Relaxed point defects in HgIn4Te3 (P2/c)

Each is one defect in a periodic cell, named by the atoms that it adds and removes. Nearby atoms may have rearranged, and its site needn't be the most stable one. Unless it was free, the lattice is the bulk crystal's, which may come from another functional.

One In vacancy (Hg6In23Te18), relaxed in r2SCAN+rVV10:
47
Lattice="-2.4554 -8.7285 7.0545 7.596 -8.7285 0.0075 2.6852 0 14.1165" pbc="T T T"
Te 3.205 -5.45 1.768
In 4.554 -7.684 3.528
In 0.649 -5.486 3.478
In 0.644 -1.008 3.549
Te 5.753 -14.187 5.278
Hg 5.763 -9.88 5.277
Te 1.983 -7.585 5.298
Te 1.938 -3.271 5.3
Te 5.814 -5.624 5.413
In 7.008 -12.009 7.046
In 3.266 -14.205 7.081
In 3.358 -9.744 7.081
In -0.576 -7.739 7.062
In 3.281 -5.464 7.093
Te 8.183 -9.763 8.698
Hg 4.55 -16.329 8.814
Te 4.524 -12.022 8.847
Te 0.818 -9.856 8.842
Hg 4.531 -7.597 8.834
Te 0.749 -5.472 8.837
In 5.78 -5.472 10.506
In 1.958 -3.107 10.528
In 5.773 -14.229 10.597
In 5.756 -9.758 10.567
In 1.93 -7.673 10.748
In 2.116 -12.104 10.762
Hg 3.296 -9.842 12.347
Te 7.076 -7.569 12.345
Te 3.321 -5.412 12.345
Hg 3.292 -1.109 12.322
Te 7.083 -11.988 12.362
Te -0.538 -7.573 12.375
In 4.54 -12.008 14.067
In 0.78 -9.721 14.123
In 8.448 -9.738 14.109
In 4.508 -7.673 14.095
In 0.809 -5.468 14.133
In 4.596 -3.211 14.099
Te 5.863 -14.194 15.852
Te 2.064 -11.959 15.862
Te 5.9 -9.885 15.903
Hg 2.064 -7.6 15.879
Te 2.068 -3.237 15.882
In 7.109 -12.15 17.541
In 7.149 -16.434 17.58
In 3.32 -9.74 17.644
Te 4.695 -11.962 19.409

One Te vacancy (Hg6In24Te17), relaxed in r2SCAN+rVV10:
47
Lattice="-2.4554 -8.7285 7.0545 7.596 -8.7285 0.0075 2.6852 0 14.1165" pbc="T T T"
Hg 7.025 -7.717 1.722
Te 3.067 -5.537 1.791
In 4.579 -7.618 3.485
In 0.572 -5.583 3.517
In 0.753 -1.142 3.45
Hg 5.82 -9.88 5.162
Te 1.768 -3.342 5.319
Te 5.693 -14.441 5.359
Te 2.085 -7.706 5.372
In 6.826 -7.532 6.846
In 6.856 -12.093 7.011
In 3.343 -5.386 6.957
In 3.177 -14.312 7.086
In 3.449 -9.876 7.068
In -0.446 -7.894 7.188
Te 8.08 -9.843 8.757
Hg 4.498 -7.542 8.788
Te 0.847 -5.508 8.782
Te 0.994 -10.107 9.024
In 3.528 -12.136 9.425
In 5.853 -14.222 10.391
In 5.585 -9.897 10.536
In 2.088 -7.673 10.616
In 5.727 -5.458 10.555
In 1.992 -3.192 10.577
Te 3.217 -13.831 12.054
Te 7.064 -12.022 12.346
Te 6.934 -7.713 12.292
Te -0.609 -7.548 12.254
Te 3.258 -5.417 12.367
Hg 3.32 -1.148 12.367
Hg 3.189 -9.805 12.451
In 4.552 -11.936 14.078
In 0.631 -9.833 14.05
In 8.418 -9.815 14.086
In 0.753 -5.521 14.132
In 4.485 -7.637 14.223
In 4.613 -3.236 14.151
Te 2.039 -11.926 15.844
Hg 1.963 -7.703 15.847
Te 5.795 -14.205 15.852
Te 5.904 -9.892 15.907
Te 2.072 -3.332 15.874
In 7.097 -16.541 17.602
In 7.191 -12.078 17.706
In 3.332 -9.754 17.66
Te 4.638 -12.056 19.403
